Relaxed structures: Pm-3m ScRh3(100) on I-4 Cu2ZnSnS4(100)

4 cells of ScRh3(100) on 1 of Cu2ZnSnS4(100), with [011] along [010]; the film is strained by −1.9% and −2.1% in the plane and +2.4% along its normal. The learned potential PET-MAD placed the film on the substrate, for up to three pairs of terminations. DFT then relaxed up to 6 Å on each side of the interface, with the rest of the substrate held and the rest of the film rigid, and the same atoms of each slab alone.

The interface (18 Cu, 36 Rh, 36 S, 12 Sc, 9 Sn and 9 Zn atoms), relaxed in r2SCAN+rVV10:
120
Lattice="5.3958 0 0 0 10.7689 0 0 0 50.4" pbc="T T F"
S 1.843 4.797 7.644
S 3.369 6.274 7.747
Sn 2.123 8.341 8.858
Zn 5.387 5.524 9.033
Cu 2.264 3.329 9.233
Cu 0.347 10.395 9.623
S 1.499 1.409 10.166
S 4.068 4.079 10.319
S 4.008 9.297 10.331
S 1.252 6.74 10.542
Cu 2.706 5.37 11.637
Zn 2.773 10.751 11.629
Sn 0.036 2.68 11.721
Cu 5.345 8.118 11.784
S 4.066 6.667 12.988
S 1.294 9.521 12.999
S 4.011 1.289 13.114
S 1.458 4.083 13.097
Cu 0 0 14.394
Cu 2.698 2.692 14.394
Zn 0 5.385 14.394
Sn 2.698 8.077 14.394
S 1.393 1.3 15.664
S 3.968 4.085 15.699
S 1.305 6.684 15.821
S 4.125 9.469 15.787
Zn 2.698 0 17.092
Sn 0 2.692 17.092
Cu 2.698 5.385 17.092
Cu 0 8.077 17.092
S 4.091 6.684 18.362
S 1.27 9.469 18.397
S 4.003 1.3 18.519
S 1.428 4.085 18.485
Cu 0 0 19.79
Cu 2.698 2.692 19.79
Zn 0 5.385 19.79
Sn 2.698 8.077 19.79
S 1.393 1.3 21.06
S 3.968 4.085 21.095
S 1.305 6.684 21.217
S 4.125 9.469 21.182
Zn 2.698 0 22.487
Sn 0 2.692 22.487
Cu 2.698 5.385 22.487
Cu 0 8.077 22.487
S 4.091 6.684 23.758
S 1.27 9.469 23.793
S 4.003 1.3 23.915
S 1.428 4.085 23.88
Cu 0 0 25.185
Cu 2.698 2.692 25.185
Zn 0 5.385 25.185
Sn 2.698 8.077 25.185
S 1.37 1.315 26.406
S 3.94 4.106 26.479
S 1.288 6.697 26.625
S 4.149 9.465 26.574
Sn 5.313 2.641 27.837
Zn 2.65 10.759 27.803
Cu 2.625 5.341 27.904
Cu 0.055 8.128 27.979
S 4.004 6.735 29.098
S 3.9 1.295 29.304
S 1.442 3.886 29.269
S 1.431 9.473 29.252
Zn 5.367 5.373 30.213
Cu 0.072 0.091 30.49
Cu 1.88 1.949 30.587
Sn 3.603 8.817 30.566
S 4.109 3.713 31.706
S 1.409 6.71 31.696
Rh 1.515 10.759 32.598
Rh 0.148 2.257 32.737
Rh 4.138 10.489 32.679
Rh 0.053 5.216 32.809
Rh 2.757 5.21 32.798
Rh 0.022 8.125 32.829
Rh 2.754 2.328 32.895
Rh 2.791 8.081 32.916
Rh 4.125 3.832 34.841
Sc 1.42 3.873 34.788
Sc 4.105 6.541 34.805
Rh 1.397 6.604 34.838
Sc 4.138 1.137 34.875
Rh 1.421 1.191 34.917
Sc 1.367 9.319 34.861
Rh 4.083 9.231 34.977
Rh 0.063 2.538 36.846
Rh 2.766 2.534 36.844
Rh 0.061 5.218 36.818
Rh 2.758 5.215 36.81
Rh 0.063 7.895 36.85
Rh 2.74 7.892 36.848
Rh 0.06 10.603 36.884
Rh 2.753 10.604 36.871
Rh 1.408 1.176 38.835
Sc 4.105 1.178 38.819
Sc 1.407 3.87 38.819
Rh 4.106 3.868 38.835
Rh 1.408 6.561 38.835
Sc 4.105 6.563 38.819
Sc 1.407 9.255 38.819
Rh 4.106 9.253 38.835
Rh 0.062 2.522 40.805
Rh 2.758 2.521 40.804
Rh 0.061 5.213 40.804
Rh 2.76 5.215 40.805
Rh 0.062 7.907 40.805
Rh 2.758 7.906 40.804
Rh 0.061 10.598 40.804
Rh 2.76 10.599 40.805
Rh 1.414 1.177 42.746
Rh 4.112 3.869 42.746
Rh 1.414 6.561 42.746
Rh 4.112 9.254 42.746
Sc 4.111 1.178 42.773
Sc 1.413 3.87 42.773
Sc 4.111 6.563 42.773
Sc 1.413 9.255 42.773

The strained slab of Pm-3m ScRh3(100) alone (36 Rh and 12 Sc atoms), relaxed in r2SCAN+rVV10:
48
Lattice="5.3958 0 0 0 10.7689 0 0 0 23.04" pbc="T T F"
Rh 1.417 0 6.503
Rh 4.111 10.425 6.504
Rh 0.068 2.304 6.7
Rh 2.752 2.315 6.701
Rh 0.057 5.227 6.67
Rh 2.756 5.197 6.67
Rh 0.054 8.111 6.701
Rh 2.765 8.121 6.699
Sc 1.405 3.888 8.547
Sc 4.103 6.537 8.547
Sc 4.108 1.101 8.63
Rh 4.106 3.835 8.593
Rh 1.408 6.591 8.592
Sc 1.409 9.324 8.63
Rh 1.41 1.233 8.744
Rh 4.107 9.193 8.744
Rh 0.045 2.548 10.604
Rh 2.773 2.548 10.603
Rh 0.059 5.213 10.569
Rh 2.757 5.213 10.569
Rh 0.075 7.878 10.603
Rh 2.743 7.878 10.604
Rh 0.06 10.598 10.627
Rh 2.758 10.597 10.627
Rh 1.409 1.174 12.601
Sc 4.106 1.176 12.585
Sc 1.408 3.868 12.585
Rh 4.107 3.866 12.601
Rh 1.409 6.559 12.601
Sc 4.106 6.561 12.585
Sc 1.408 9.253 12.585
Rh 4.107 9.251 12.601
Rh 0.063 2.52 14.571
Rh 2.759 2.519 14.57
Rh 0.061 5.211 14.57
Rh 2.76 5.213 14.571
Rh 0.063 7.905 14.571
Rh 2.759 7.904 14.57
Rh 0.061 10.596 14.57
Rh 2.76 10.597 14.571
Rh 1.415 1.175 16.513
Sc 4.112 1.176 16.54
Sc 1.414 3.868 16.54
Rh 4.113 3.867 16.513
Rh 1.415 6.559 16.513
Sc 4.112 6.56 16.54
Sc 1.414 9.253 16.54
Rh 4.113 9.252 16.513

The interface (18 Cu, 36 Rh, 36 S, 12 Sc, 9 Sn and 9 Zn atoms), relaxed in r2SCAN+rVV10:
120
Lattice="5.3958 0 0 0 10.7689 0 0 0 50.4" pbc="T T F"
S 1.843 4.797 7.564
S 3.369 6.274 7.667
Sn 2.123 8.341 8.778
Zn 5.387 5.524 8.953
Cu 2.264 3.329 9.153
Cu 0.347 10.395 9.543
S 1.499 1.409 10.086
S 4.068 4.079 10.239
S 4.008 9.297 10.251
S 1.252 6.74 10.462
Zn 2.773 10.751 11.55
Sn 0.036 2.68 11.641
Cu 2.706 5.37 11.557
Cu 5.345 8.118 11.704
S 4.066 6.667 12.908
S 1.294 9.521 12.919
S 4.011 1.289 13.034
S 1.458 4.083 13.017
Cu 0 0 14.314
Cu 2.698 2.692 14.314
Zn 0 5.385 14.314
Sn 2.698 8.077 14.314
S 1.393 1.3 15.584
S 3.968 4.085 15.619
S 1.305 6.684 15.741
S 4.125 9.469 15.707
Zn 2.698 0 17.012
Sn 0 2.692 17.012
Cu 2.698 5.385 17.012
Cu 0 8.077 17.012
S 4.091 6.684 18.282
S 1.27 9.469 18.317
S 4.003 1.3 18.439
S 1.428 4.085 18.405
Cu 0 0 19.71
Cu 2.698 2.692 19.71
Zn 0 5.385 19.71
Sn 2.698 8.077 19.71
S 1.393 1.3 20.98
S 3.968 4.085 21.015
S 1.305 6.684 21.137
S 4.125 9.469 21.102
Zn 2.698 0 22.408
Sn 0 2.692 22.408
Cu 2.698 5.385 22.408
Cu 0 8.077 22.408
S 4.091 6.684 23.678
S 1.27 9.469 23.713
S 4.003 1.3 23.835
S 1.428 4.085 23.8
Cu 0 0 25.105
Cu 2.698 2.692 25.105
Zn 0 5.385 25.105
Sn 2.698 8.077 25.105
S 1.39 1.299 26.347
S 3.957 4.084 26.417
S 1.286 6.693 26.524
S 4.125 9.489 26.494
Sn 5.318 2.597 27.783
Cu 2.636 5.354 27.788
Cu 0.059 8.129 27.808
Zn 2.636 10.751 27.788
S 3.974 6.804 28.956
S 1.439 3.931 29.144
S 1.344 9.459 29.178
S 3.981 1.196 29.296
Zn 5.34 5.408 30.066
Cu 2.441 2.397 30.577
Sn 3.32 8.637 30.555
Cu 5.327 10.566 30.669
S 4.039 4 31.476
S 1.25 6.734 31.507
Sc 2.7 0.065 32.853
Sc 0.216 2.618 32.909
Rh 2.589 8.099 33.013
Sc 5.261 8.194 33.041
Rh 0.01 0.052 33.132
Rh 2.822 2.68 33.076
Sc 2.694 5.387 33.126
Rh 5.389 5.381 33.096
Rh 1.416 1.352 35.01
Rh 4.087 1.365 35.027
Rh 1.381 4.024 35.018
Rh 4.107 4.044 35.023
Rh 1.305 6.759 35.007
Rh 4.02 6.758 35.014
Rh 3.964 9.448 34.973
Rh 1.315 9.458 35.01
Sc 2.7 0.017 37.007
Rh 5.393 0.017 37.022
Sc 0.018 2.7 37.005
Rh 2.716 2.702 37.009
Rh 0.002 5.398 37.009
Sc 2.698 5.401 36.987
Rh 2.687 8.104 36.992
Sc 5.384 8.104 36.99
Rh 1.35 1.362 38.984
Rh 4.048 1.363 38.983
Rh 1.351 4.055 38.983
Rh 4.048 4.055 38.984
Rh 1.35 6.747 38.984
Rh 4.048 6.747 38.983
Rh 1.351 9.439 38.983
Rh 4.048 9.439 38.984
Sc 2.701 0.02 40.94
Sc 0.003 2.712 40.94
Sc 2.701 5.404 40.94
Sc 0.003 8.096 40.94
Rh 0.002 0.017 40.963
Rh 2.7 2.71 40.963
Rh 0.002 5.402 40.963
Rh 2.7 8.094 40.963
Rh 1.352 1.361 42.852
Rh 4.052 1.36 42.851
Rh 1.354 4.052 42.851
Rh 4.049 4.053 42.852
Rh 1.352 6.745 42.852
Rh 4.052 6.745 42.851
Rh 1.354 9.437 42.851
Rh 4.049 9.437 42.852

The strained slab of Pm-3m ScRh3(100) alone (36 Rh and 12 Sc atoms), relaxed in r2SCAN+rVV10:
48
Lattice="5.3958 0 0 0 10.7689 0 0 0 23.04" pbc="T T F"
Sc 2.695 0.013 6.553
Sc 5.393 2.706 6.553
Sc 2.695 5.398 6.553
Sc 5.393 8.09 6.553
Rh 5.393 0.013 6.689
Rh 2.695 2.706 6.689
Rh 5.393 5.398 6.689
Rh 2.695 8.09 6.689
Rh 1.346 1.359 8.591
Rh 4.044 1.359 8.591
Rh 1.346 4.052 8.591
Rh 4.044 4.051 8.591
Rh 1.346 6.744 8.591
Rh 4.044 6.744 8.591
Rh 1.346 9.436 8.591
Rh 4.044 9.436 8.591
Sc 2.695 0.013 10.56
Rh 5.393 0.013 10.599
Rh 2.695 2.705 10.599
Sc 5.393 2.705 10.56
Sc 2.695 5.398 10.56
Rh 5.393 5.397 10.599
Rh 2.695 8.09 10.599
Sc 5.393 8.09 10.56
Rh 1.345 1.359 12.556
Rh 4.044 1.36 12.556
Rh 1.346 4.052 12.556
Rh 4.043 4.052 12.556
Rh 1.345 6.744 12.556
Rh 4.044 6.744 12.556
Rh 1.346 9.436 12.556
Rh 4.043 9.436 12.556
Sc 2.696 0.017 14.512
Rh 5.393 0.014 14.536
Rh 2.695 2.707 14.536
Sc 5.394 2.709 14.512
Sc 2.696 5.401 14.512
Rh 5.393 5.399 14.536
Rh 2.695 8.091 14.536
Sc 5.394 8.093 14.512
Rh 1.347 1.358 16.424
Rh 4.048 1.357 16.423
Rh 1.35 4.049 16.423
Rh 4.045 4.05 16.424
Rh 1.347 6.742 16.424
Rh 4.048 6.742 16.423
Rh 1.35 9.434 16.423
Rh 4.045 9.434 16.424

The interface (18 Cu, 36 Rh, 36 S, 12 Sc, 9 Sn and 9 Zn atoms), relaxed in r2SCAN+rVV10:
120
Lattice="5.3958 0 0 0 10.7689 0 0 0 50.4" pbc="T T F"
S 1.429 9.623 7.517
S 3.938 6.584 7.582
Sn 2.661 8.156 8.83
Cu 0.255 10.191 9.223
Zn 5.148 5.97 9.281
Cu 2.686 2.675 10.049
S 1.24 1.166 10.375
S 4.138 4.163 10.427
S 1.423 6.748 10.525
S 4.058 9.38 10.505
Cu 2.729 5.372 11.802
Cu 0.019 8.05 11.786
Zn 2.709 10.719 11.799
Sn 0.029 2.676 11.89
S 4.102 6.687 13.102
S 1.262 9.462 13.14
S 1.463 4.11 13.236
S 3.975 1.28 13.264
Cu 0 0 14.528
Cu 2.698 2.692 14.528
Zn 0 5.385 14.528
Sn 2.698 8.077 14.528
S 1.393 1.3 15.798
S 3.968 4.085 15.833
S 4.125 9.469 15.921
S 1.305 6.684 15.956
Zn 2.698 0 17.226
Sn 0 2.692 17.226
Cu 2.698 5.385 17.226
Cu 0 8.077 17.226
S 4.091 6.684 18.496
S 1.27 9.469 18.531
S 1.428 4.085 18.619
S 4.003 1.3 18.653
Cu 0 0 19.924
Cu 2.698 2.692 19.924
Zn 0 5.385 19.924
Sn 2.698 8.077 19.924
S 1.393 1.3 21.194
S 3.968 4.085 21.229
S 4.125 9.469 21.317
S 1.305 6.684 21.351
Zn 2.698 0 22.622
Sn 0 2.692 22.622
Cu 2.698 5.385 22.622
Cu 0 8.077 22.622
S 4.091 6.684 23.892
S 1.27 9.469 23.927
S 4.003 1.3 24.049
S 1.428 4.085 24.014
Cu 0 0 25.32
Cu 2.698 2.692 25.32
Zn 0 5.385 25.32
Sn 2.698 8.077 25.32
S 1.399 1.319 26.552
S 4.003 4.034 26.63
S 1.369 6.613 26.736
S 4.181 9.429 26.715
Zn 2.756 0.091 27.938
Cu 2.676 5.286 28.049
Cu 0.053 7.98 28.02
Sn 0.1 2.724 28.054
S 4.262 6.4 29.234
S 1.459 9.409 29.159
S 4.105 1.295 29.483
S 1.524 4.001 29.565
Sn 3.59 8.544 30.276
Cu 0.074 10.451 30.537
Cu 2.952 2.712 30.859
Zn 5.19 5.062 30.895
S 1.795 7.199 31.832
S 4.537 10.433 32.587
Rh 1.713 3.554 32.88
Rh 4.471 3.654 32.888
Rh 3.244 8.642 32.971
Rh 0.593 8.783 32.982
Rh 0.665 1.165 33.077
Rh 3.217 1.349 33.06
Rh 3.217 5.909 33.075
Rh 0.444 5.979 33.147
Sc 1.895 10.23 35.008
Rh 4.588 10.252 34.992
Rh 1.91 7.514 35.097
Sc 4.603 7.523 35.071
Rh 1.928 2.165 35.194
Sc 4.651 2.196 35.17
Sc 1.929 4.82 35.16
Rh 4.612 4.851 35.202
Rh 0.567 8.89 37.041
Rh 3.266 8.89 37.04
Rh 0.562 0.777 37.071
Rh 3.274 0.777 37.064
Rh 0.571 3.499 37.125
Rh 3.271 3.493 37.134
Rh 0.569 6.204 37.099
Rh 3.258 6.199 37.099
Rh 1.919 2.149 39.075
Sc 4.616 2.151 39.059
Sc 1.918 4.843 39.059
Rh 4.617 4.841 39.075
Rh 1.919 7.534 39.075
Sc 4.616 7.536 39.059
Sc 1.918 10.228 39.059
Rh 4.617 10.226 39.075
Rh 0.572 0.802 41.043
Rh 3.271 0.803 41.044
Rh 0.573 3.495 41.044
Rh 3.269 3.494 41.043
Rh 0.572 6.186 41.043
Rh 3.271 6.188 41.044
Rh 0.573 8.88 41.044
Rh 3.269 8.879 41.043
Rh 1.925 2.15 42.986
Sc 4.622 2.151 43.013
Sc 1.925 4.843 43.013
Rh 4.623 4.842 42.986
Rh 1.925 7.534 42.986
Sc 4.622 7.536 43.013
Sc 1.925 10.228 43.013
Rh 4.623 10.227 42.986
